Crystal record: SrCaAuO2Cl (P2/m)

SrCaAuO2Cl was derived from Ba2AuO2Cl (R-3m; itself a constructed crystal) by replacing Ba by Ca, then replacing 50% of the Ca by Sr in an ordered pattern.

The geometry is from HSE06 (our DFT code, 420 eV cutoff) under symmetry constraints. Values from r2SCAN (our DFT code) and the machine-learned potential SevenNet-l3i5 follow a separate relaxation.

Computing times, on virtual CPUs of a shared AMD EPYC server
Method | k-points | One run
HSE06 (our DFT code) | 6×4×3 | 92 s on 2 CPUs
r2SCAN (our DFT code) | 6×4×3 | 70 s on 1 CPU
r2SCAN (our DFT code, second run) | 6×4×3 | 57 s on 2 CPUs
HLE17 (VASP) | 6×4×3 | not given
DD-RSH-CAM (our DFT code) | 4×2×2 | 1.7 min on 1 CPU
SevenNet-l3i5 | n/a | under 1 s on 1 CPU
One run is the wall time to compute the 12-atom cell from scratch, at fixed geometry with those k-points, plus any analysis of its bands, orbitals and charges, which differs between methods. One run of DD-RSH-CAM (our DFT code) leaves out the run for its permittivity.

Property | HSE06 | r2SCAN | SevenNet-l3i5
Band gap (eV) | 3.98 | 3.01 | n/a
Formation energy (eV/atom) | −2.176 | −2.336 | −2.125
Volume per atom (Å³) | 20.68 | 20.52 | 21.06
Bulk modulus (GPa) | n/a | n/a | 55
Harmonic-mean hole mass (m_e) | n/a | 4.91 | n/a
Shear modulus (GPa) | n/a | n/a | 18

In HSE06 the gap is direct in this ordered cell. The hybrid DD-RSH-CAM in our DFT code disagrees on the band gap, giving 5.30 eV.

At 0 K, PBEsol in our DFT code finds no imaginary vibration at the zone centre. Its HSE06 energy of mixing from Ca2AuO2Cl and Sr2AuO2Cl in the R-3m structure is +8 meV/atom.

The crystal is monoclinic (P2/m). Its primitive cell in POSCAR format:
SrCaAuO2Cl
1.0
-1.9469 3.3724 0.0001
5.8632 3.3848 -0.0004
-1.9539 -1.1279 -9.4135
O Cl Sr Ca Au
4 2 2 2 2
Direct
0 0.9143 0.7866
0.5 0.446 0.7878
0 0.0857 0.2134
0.5 0.554 0.2122
0.5 0 0.5
0 0.5 0.5
0 0.7577 0.2762
0 0.2423 0.7238
0.5 0.2579 0.2743
0.5 0.7421 0.7257
0 0 0
0.5 0.5 0